Relaxed structures: In0.375Ga0.625As0.4375Sb0.5625/AlAs0.125Sb0.875 on InAs(001)

Each layer is strained to the substrate's lattice, and an alloy is one quasirandom cell.

A superlattice of the two layers (Al24As13Ga15In9Sb35), relaxed in r2SCAN:
96
Lattice="8.6069 0 0 0 8.6069 0 0 0 36.4959" pbc="T T T"
Ga 4.247 0.125 0.601
Ga 4.305 4.186 0.617
Ga 8.582 4.285 0.659
In 0.043 8.594 0.706
As 6.443 4.242 1.929
Sb 6.325 0.029 2.166
Sb 2.142 4.264 2.223
Sb 2.266 0.038 2.358
In 6.379 6.267 3.602
In 6.514 2.31 3.726
Ga 2.222 6.412 3.778
Ga 2.081 2.194 3.882
Sb 0.034 6.434 5.23
As 0.044 2.209 5.27
Sb 4.255 2.287 5.37
Sb 4.269 6.304 5.419
In 4.4 0.02 6.947
In 8.527 0.105 6.851
In 0.016 4.236 6.956
Ga 4.288 4.26 7.066
As 2.24 4.254 8.448
As 6.365 4.271 8.422
As 6.483 0.05 8.531
Sb 2.136 0.031 8.557
Ga 6.426 6.427 9.737
Ga 2.179 6.297 9.824
Ga 6.424 2.203 9.879
Ga 2.181 2.295 9.967
As 8.587 2.315 11.2
Sb 8.584 6.304 11.225
As 4.318 2.206 11.321
Sb 4.321 6.429 11.354
In 0.045 0.108 12.612
Ga 4.261 0.14 12.712
Ga 4.399 4.185 12.843
Ga 8.508 4.194 12.799
Sb 6.4 0.043 14.194
As 6.478 4.214 14.227
Sb 2.127 4.247 14.297
Sb 2.201 0.054 14.36
In 6.467 6.363 15.75
Ga 2.154 6.432 15.788
Ga 2.078 2.174 15.936
In 6.551 2.192 15.926
Sb 0.099 6.463 17.431
Sb 4.219 6.453 17.405
As 0.12 2.137 17.456
Sb 4.214 2.16 17.461
Al 0.062 4.182 18.85
Al 0.136 0.118 18.919
Al 4.27 4.318 18.943
Al 4.182 8.602 18.976
As 2.155 0.044 20.431
Sb 6.466 0.038 20.366
Sb 6.482 4.265 20.386
Sb 2.146 4.282 20.483
Al 2.136 6.582 21.834
Al 2.251 2.049 21.946
Al 6.485 6.464 21.869
Al 6.35 2.141 21.989
Sb 0.007 2.133 23.412
As 4.292 2.13 23.41
Sb 0.015 6.479 23.423
Sb 4.302 6.472 23.376
Al 4.295 4.203 24.837
Al 4.311 0.096 24.859
Al 0.011 4.298 24.942
Al 8.601 0.009 24.972
Sb 2.178 0.015 26.452
Sb 6.429 0.016 26.463
Sb 2.179 4.289 26.454
Sb 6.431 4.29 26.466
Al 2.152 2.15 28.014
Al 6.456 2.133 28.041
Al 2.164 6.459 27.992
Al 6.442 6.476 28.018
Sb 0.016 2.128 29.583
Sb 4.288 2.117 29.568
Sb 0.015 6.48 29.579
Sb 4.287 6.494 29.564
Al 4.305 4.307 31.034
Al 8.6 4.293 31.106
Al 0.108 0.014 31.202
Al 4.198 0.001 31.179
As 2.172 0.021 32.647
Sb 6.437 0.016 32.641
Sb 2.188 4.289 32.594
Sb 6.41 4.282 32.624
Al 2.177 6.535 34.024
Al 2.256 2.079 34.105
Al 6.416 6.449 34.145
Al 6.322 2.15 34.22
As 4.253 2.145 35.622
Sb 0.021 2.204 35.557
Sb 0.029 6.376 35.561
Sb 4.255 6.468 35.679
